Relaxed structures: P63/mmc AuSn(10-11) on Amm2 La4O4Se3(010)

4 cells of AuSn(10-11) on 1 of La4O4Se3(010), with [1-210] along [100]; the film is strained by −1.6% and −2.2% in the plane and +2.8% along its normal. The learned potential PET-MAD placed the film on the substrate, for up to three pairs of terminations. DFT then relaxed up to 6 Å on each side of the interface, with the rest of the substrate held and the rest of the film rigid, and the same atoms of each slab alone.

The interface (32 Au, 36 La, 36 O, 27 Se and 32 Sn atoms), relaxed in r2SCAN+rVV10:
163
Lattice="8.5344 0 0 0 13.1573 0 0 0 43.2" pbc="T T F"
La 0.006 12.529 6.807
O 8.532 5.4 6.896
Se 3.048 8.291 6.853
Se 5.515 8.283 6.858
La 2.049 4.404 6.992
La 6.482 4.397 6.994
Se 0.013 9.239 7.033
O 2.186 11.994 6.953
O 6.358 11.989 6.953
La 4.274 12.777 7.043
O 4.268 4.882 7.052
Se 0.011 2.255 8.345
Se 3.037 1.928 8.762
Se 5.521 1.923 8.763
La 8.53 6.732 8.83
O 2.047 5.435 8.942
O 6.482 5.431 8.944
La 4.266 6.461 8.915
La 2.053 10.538 8.882
La 6.491 10.536 8.88
O 4.271 11.6 8.937
O 0.003 11.895 8.921
O 8.533 5.408 10.914
O 2.086 11.971 10.933
O 6.453 11.97 10.933
La 4.269 12.916 10.946
La 0.001 13.124 10.885
La 2.017 4.146 10.952
La 6.515 4.146 10.952
O 4.265 5.027 10.961
Se 3.018 8.442 11.019
Se 5.523 8.439 11.02
Se 0.002 9.03 11.012
Se 3.024 1.865 12.961
Se 5.511 1.865 12.961
Se 0 2.5 12.961
O 2.08 5.397 12.961
O 6.454 5.397 12.961
La 4.267 6.339 12.961
La 0 6.579 12.961
La 2.019 10.715 12.961
La 6.515 10.715 12.961
O 4.267 11.626 12.961
O 0 12.015 12.961
La 0 0 15.007
La 2.019 4.137 15.007
La 6.515 4.137 15.007
O 4.267 5.048 15.007
O 0 5.436 15.007
Se 3.024 8.444 15.007
Se 5.511 8.444 15.007
Se 0 9.078 15.007
O 2.08 11.976 15.007
O 6.454 11.976 15.007
La 4.267 12.917 15.007
Se 3.024 1.865 17.053
Se 5.511 1.865 17.053
Se 0 2.5 17.053
O 2.08 5.397 17.053
O 6.454 5.397 17.053
La 4.267 6.339 17.053
La 0 6.579 17.053
La 2.019 10.715 17.053
La 6.515 10.715 17.053
O 4.267 11.626 17.053
O 0 12.015 17.053
O 4.268 5.004 19.048
La 0 0.004 19.1
La 2.006 4.126 19.093
La 6.53 4.126 19.093
O 0.001 5.41 19.106
Se 2.982 8.483 19.082
Se 5.554 8.482 19.081
Se 0.001 9.005 19.125
O 2.087 12.007 19.089
O 6.448 12.006 19.089
La 4.268 12.963 19.093
O 2.057 5.369 21.124
O 6.482 5.366 21.123
La 4.27 6.295 21.067
O 4.269 11.705 21.13
O 0 11.984 21.132
Se 2.96 1.949 21.224
Se 5.59 1.945 21.225
La 0.002 6.57 21.222
La 2.047 10.767 21.161
La 6.489 10.766 21.161
Se 0.009 2.334 21.265
O 4.27 4.981 22.947
Se 3.056 8.423 22.937
Se 5.504 8.414 22.938
O 0.003 5.319 23.134
O 2.126 12.132 23.09
O 6.411 12.127 23.093
La 4.269 12.963 23.133
La 2.084 4.263 23.186
La 6.456 4.263 23.186
La 0.001 13.005 23.199
Se 0.011 9.111 23.323
Au 4.279 2.319 25.244
Au 1.988 8.81 25.186
Au 6.568 8.811 25.185
Au 0.009 2.356 25.259
Sn 2.126 11.293 26.228
Sn 6.43 11.294 26.226
Sn 4.278 4.743 26.356
Sn 0.01 4.782 26.372
Au 2.162 6.453 26.632
Au 6.393 6.454 26.634
Au 0.01 12.991 26.631
Au 4.277 12.978 26.603
Sn 4.277 8.32 26.776
Sn 2.145 1.586 26.866
Sn 6.409 1.585 26.868
Sn 0.01 8.249 26.996
Au 2.157 4.08 28.169
Au 6.399 4.081 28.169
Au 4.279 10.716 28.23
Au 0.012 10.731 28.281
Sn 0.012 0.047 29.504
Sn 4.279 0.034 29.48
Sn 2.151 6.547 29.546
Sn 6.407 6.548 29.546
Au 4.279 8.366 29.727
Au 2.149 1.82 29.847
Au 6.41 1.821 29.848
Au 0.012 8.395 29.838
Sn 0.012 3.642 29.979
Sn 4.279 3.633 30.006
Sn 2.163 10.205 30.029
Sn 6.396 10.205 30.029
Au 0.011 6.077 31.359
Au 4.279 6.077 31.359
Au 2.145 12.656 31.359
Au 6.412 12.656 31.359
Sn 2.147 1.941 32.74
Sn 6.414 1.941 32.74
Sn 0.013 8.519 32.74
Sn 4.281 8.519 32.74
Au 0.013 3.783 32.988
Au 4.28 3.783 32.988
Au 2.147 10.362 32.988
Au 6.414 10.362 32.988
Sn 2.147 5.59 33.19
Sn 6.414 5.59 33.19
Sn 0.014 12.169 33.19
Sn 4.281 12.169 33.19
Au 0.01 1.434 34.57
Au 4.277 1.434 34.57
Au 2.144 8.012 34.57
Au 6.411 8.012 34.57
Sn 0.019 3.848 35.959
Sn 4.287 3.848 35.959
Au 2.154 5.493 36.027
Au 6.421 5.493 36.027
Sn 2.153 10.426 35.959
Sn 6.42 10.426 35.959
Au 0.021 12.072 36.027
Au 4.288 12.072 36.027
Sn 2.148 0.822 36.389
Sn 6.415 0.822 36.389
Sn 0.014 7.4 36.389
Sn 4.281 7.4 36.389

The strained slab of P63/mmc AuSn(10-11) alone (32 Au and 32 Sn atoms), relaxed in r2SCAN+rVV10:
64
Lattice="8.5344 0 0 0 13.1573 0 0 0 25.6" pbc="T T F"
Au 0.018 2.367 7.274
Au 4.285 2.367 7.274
Au 2.152 8.946 7.274
Au 6.419 8.946 7.274
Sn 0.019 4.842 8.108
Sn 4.287 4.842 8.108
Sn 2.153 11.421 8.108
Sn 6.42 11.421 8.108
Au 2.153 6.518 8.614
Au 6.42 6.518 8.614
Au 0.019 13.097 8.614
Au 4.286 13.097 8.614
Sn 2.152 1.707 8.876
Sn 6.419 1.707 8.876
Sn 0.019 8.286 8.876
Sn 4.286 8.286 8.876
Au 2.153 4.185 10.086
Au 6.42 4.185 10.086
Au 0.019 10.763 10.086
Au 4.287 10.763 10.086
Sn 0.019 0.087 11.467
Sn 4.287 0.087 11.467
Sn 2.153 6.665 11.467
Sn 6.42 6.665 11.467
Au 2.153 1.932 11.81
Au 6.42 1.932 11.81
Au 0.019 8.51 11.81
Au 4.286 8.51 11.81
Sn 0.019 3.755 11.876
Sn 4.286 3.755 11.876
Sn 2.153 10.334 11.876
Sn 6.42 10.334 11.876
Au 0.019 6.155 13.302
Au 4.287 6.155 13.302
Au 2.153 12.733 13.302
Au 6.42 12.733 13.302
Sn 2.155 2.018 14.683
Sn 6.422 2.018 14.683
Sn 0.022 8.597 14.683
Sn 4.289 8.597 14.683
Au 0.021 3.861 14.931
Au 4.288 3.861 14.931
Au 2.155 10.439 14.931
Au 6.422 10.439 14.931
Sn 2.155 5.668 15.133
Sn 6.423 5.668 15.133
Sn 0.022 12.246 15.133
Sn 4.289 12.246 15.133
Au 0.018 1.511 16.513
Au 4.285 1.511 16.513
Au 2.152 8.09 16.513
Au 6.419 8.09 16.513
Sn 0.028 3.925 17.902
Sn 4.295 3.925 17.902
Sn 2.161 10.504 17.902
Sn 6.428 10.504 17.902
Au 2.162 5.571 17.97
Au 6.429 5.571 17.97
Au 0.029 12.149 17.97
Au 4.296 12.149 17.97
Sn 2.156 0.899 18.332
Sn 6.423 0.899 18.332
Sn 0.022 7.478 18.332
Sn 4.289 7.478 18.332

The interface (32 Au, 36 La, 36 O, 27 Se and 32 Sn atoms), relaxed in r2SCAN+rVV10:
163
Lattice="8.5344 0 0 0 13.1573 0 0 0 43.2" pbc="T T F"
O 8.532 5.4 6.74
Se 3.048 8.291 6.697
Se 5.515 8.283 6.702
La 0.006 12.529 6.651
La 2.049 4.404 6.836
La 6.482 4.397 6.838
O 2.186 11.994 6.797
O 6.358 11.989 6.797
O 4.268 4.882 6.896
Se 0.013 9.239 6.877
La 4.274 12.777 6.887
Se 0.011 2.255 8.189
Se 3.037 1.928 8.606
Se 5.521 1.923 8.607
La 8.53 6.732 8.674
La 2.053 10.538 8.726
La 6.491 10.536 8.724
O 2.047 5.435 8.786
O 6.482 5.431 8.788
La 4.266 6.461 8.758
O 4.271 11.6 8.781
O 0.003 11.895 8.765
La 0.001 13.124 10.729
La 2.017 4.146 10.796
La 6.515 4.146 10.796
O 4.265 5.027 10.805
O 8.533 5.408 10.758
O 2.086 11.971 10.777
O 6.453 11.97 10.777
La 4.269 12.916 10.79
Se 3.018 8.442 10.863
Se 5.523 8.439 10.864
Se 0.002 9.03 10.856
Se 3.024 1.865 12.805
Se 5.511 1.865 12.805
Se 0 2.5 12.805
O 2.08 5.397 12.805
O 6.454 5.397 12.805
La 4.267 6.339 12.805
La 0 6.579 12.805
La 2.019 10.715 12.805
La 6.515 10.715 12.805
O 4.267 11.626 12.805
O 0 12.015 12.805
La 0 0 14.851
La 2.019 4.137 14.851
La 6.515 4.137 14.851
O 4.267 5.048 14.851
O 0 5.436 14.851
Se 3.024 8.444 14.851
Se 5.511 8.444 14.851
Se 0 9.078 14.851
O 2.08 11.976 14.851
O 6.454 11.976 14.851
La 4.267 12.917 14.851
Se 3.024 1.865 16.897
Se 5.511 1.865 16.897
Se 0 2.5 16.897
O 2.08 5.397 16.897
O 6.454 5.397 16.897
La 4.267 6.339 16.897
La 0 6.579 16.897
La 2.019 10.715 16.897
La 6.515 10.715 16.897
O 4.267 11.626 16.897
O 0 12.015 16.897
La 2.014 4.147 18.933
La 6.52 4.146 18.932
Se 2.975 8.446 18.935
Se 5.56 8.447 18.934
Se 8.533 8.955 18.935
O 2.082 11.976 18.918
O 6.453 11.976 18.918
La 4.268 12.91 18.939
La 0 13.147 18.941
O 4.267 5.055 18.955
O -0.001 5.419 18.968
O 0 11.97 20.938
Se 2.988 1.881 21.014
Se 5.546 1.882 21.014
O 2.047 5.399 21.005
O 6.486 5.396 21.004
La 4.267 6.364 20.988
La 2.024 10.696 20.989
La 6.511 10.696 20.99
O 4.268 11.63 20.96
Se 8.533 2.373 21.09
La 8.53 6.586 21.077
O 4.266 4.861 22.764
O 2.109 12.08 22.835
O 6.428 12.078 22.837
La 2.127 4.109 22.93
La 6.405 4.11 22.931
Se 2.92 8.446 23.037
Se 5.64 8.427 23.024
Se 0.015 9.006 22.957
La 4.269 12.833 22.991
La 0.002 12.958 23.025
O 0.001 5.365 23.231
Sn 0.002 5.833 25.357
Sn 0.006 2.374 25.604
Sn 2.22 9.137 25.574
Sn 6.332 9.136 25.555
Sn 4.274 2.329 25.658
Au 0.006 10.851 25.821
Au 4.274 11.004 25.904
Sn 2.093 12.596 25.911
Sn 6.454 12.596 25.911
Au 2.094 4.25 26.037
Au 6.449 4.248 26.038
Sn 4.272 5.821 26.073
Au 0.005 8.14 26.998
Au 4.282 8.308 27.222
Au 2.134 1.785 27.445
Au 6.418 1.784 27.445
Sn 0.009 10.609 28.657
Sn 2.147 4.217 28.841
Sn 6.41 4.216 28.842
Sn 4.278 10.675 28.753
Au 2.128 12.456 28.806
Au 6.426 12.457 28.807
Au 0.013 6.046 28.956
Au 4.28 6.031 28.997
Sn 2.128 7.782 29.133
Sn 6.431 7.782 29.131
Sn 0.01 1.141 29.19
Sn 4.276 1.15 29.176
Au 0.011 3.641 30.531
Au 4.278 3.641 30.531
Au 2.144 10.22 30.531
Au 6.411 10.22 30.531
Sn 0.009 6.099 31.867
Sn 4.276 6.099 31.867
Sn 2.143 12.678 31.867
Sn 6.41 12.678 31.867
Au 0.011 1.35 32.125
Au 4.279 1.35 32.125
Au 2.145 7.929 32.125
Au 6.412 7.929 32.125
Sn 2.145 3.179 32.373
Sn 6.412 3.179 32.373
Sn 0.012 9.757 32.373
Sn 4.279 9.757 32.373
Au 2.138 5.619 33.741
Au 6.405 5.619 33.741
Au 0.004 12.198 33.741
Au 4.271 12.198 33.741
Sn 0.007 1.545 34.985
Sn 4.274 1.545 34.985
Sn 2.14 8.123 34.985
Sn 6.407 8.123 34.985
Au 2.142 3.322 35.326
Au 6.41 3.322 35.326
Au 0.009 9.9 35.326
Au 4.276 9.9 35.326
Sn 0.008 4.985 35.712
Sn 4.276 4.985 35.712
Sn 2.142 11.564 35.712
Sn 6.409 11.564 35.712
Au 2.138 0.869 36.574
Au 6.405 0.869 36.574
Au 0.004 7.447 36.574
Au 4.271 7.447 36.574

The strained slab of P63/mmc AuSn(10-11) alone (32 Au and 32 Sn atoms), relaxed in r2SCAN+rVV10:
64
Lattice="8.5344 0 0 0 13.1573 0 0 0 25.6" pbc="T T F"
Sn 0.018 2.418 7.281
Sn 4.285 2.418 7.28
Sn 2.153 8.996 7.28
Sn 6.421 8.995 7.281
Au 2.149 4.298 7.691
Au 6.416 4.299 7.691
Sn 0.015 5.915 7.728
Sn 4.282 5.914 7.728
Au 0.018 10.877 7.69
Au 4.284 10.876 7.691
Sn 2.151 12.493 7.727
Sn 6.418 12.492 7.73
Au 2.153 1.761 9.012
Au 6.419 1.761 9.011
Au 0.021 8.34 9.013
Au 4.287 8.34 9.012
Sn 2.154 4.155 10.502
Sn 6.421 4.155 10.502
Sn 0.02 10.734 10.502
Sn 4.288 10.734 10.502
Au 0.02 5.97 10.656
Au 4.287 5.97 10.655
Au 2.154 12.549 10.655
Au 6.421 12.549 10.657
Sn 0.019 1.224 10.846
Sn 4.287 1.224 10.847
Sn 2.154 7.802 10.847
Sn 6.421 7.802 10.847
Au 0.021 3.657 12.291
Au 4.288 3.657 12.291
Au 2.155 10.235 12.291
Au 6.422 10.235 12.291
Sn 0.02 6.114 13.627
Sn 4.287 6.114 13.627
Sn 2.153 12.693 13.627
Sn 6.42 12.693 13.627
Au 0.022 1.366 13.885
Au 4.289 1.366 13.885
Au 2.156 7.944 13.885
Au 6.423 7.944 13.885
Sn 2.156 3.194 14.133
Sn 6.423 3.194 14.133
Sn 0.022 9.773 14.133
Sn 4.29 9.773 14.133
Au 2.148 5.635 15.501
Au 6.416 5.635 15.501
Au 0.015 12.213 15.501
Au 4.282 12.213 15.501
Sn 0.018 1.56 16.745
Sn 4.285 1.56 16.745
Sn 2.151 8.139 16.745
Sn 6.418 8.139 16.745
Au 2.153 3.337 17.086
Au 6.42 3.337 17.086
Au 0.019 9.916 17.086
Au 4.287 9.916 17.086
Sn 0.019 5.001 17.471
Sn 4.286 5.001 17.471
Sn 2.153 11.579 17.471
Sn 6.42 11.579 17.471
Au 2.149 0.884 18.334
Au 6.416 0.884 18.334
Au 0.015 7.463 18.334
Au 4.282 7.463 18.334
